Relaxed surfaces of MoWMg2N4 (Pm)

Miller indices refer to the conventional cell with roughly a = 5.2 Å, b = 2.9 Å, c = 5.3 Å, beta = 109.3°. A slab's termination, or an adsorbate's site, needn't be the most stable one. Unless it was free, the lattice is the bulk crystal's, which may come from another functional.

A (10-1) slab (6 Mg, 3 Mo, 12 N and 3 W atoms), relaxed in r2SCAN with the first 8 atoms held:
24
Lattice="2.9678 0 0 0 6.1191 0 0 0 25.8654" pbc="T T F"
N 0 0.474 11.756
N 0 3.425 11.791
Mg 1.484 5.008 11.811
W 1.484 1.918 12.003
Mo 0 0.78 13.872
Mg 0 3.818 14.043
N 1.484 2.248 14.084
N 1.484 5.38 14.11
N 0 3.306 7.269
Mg 1.484 1.682 7.389
N 0 0.065 7.451
W 1.484 4.714 7.709
Mo 0 3.482 9.494
Mg 0 0.447 9.66
N 1.484 1.99 9.713
N 1.484 4.977 9.705
N 0 3.876 16.135
N 0 0.695 16.182
Mg 1.484 2.266 16.199
W 1.484 5.335 16.379
Mo 0 4.103 18.178
N 1.484 2.619 18.405
Mg 0 1.046 18.485
N 1.484 5.546 18.538
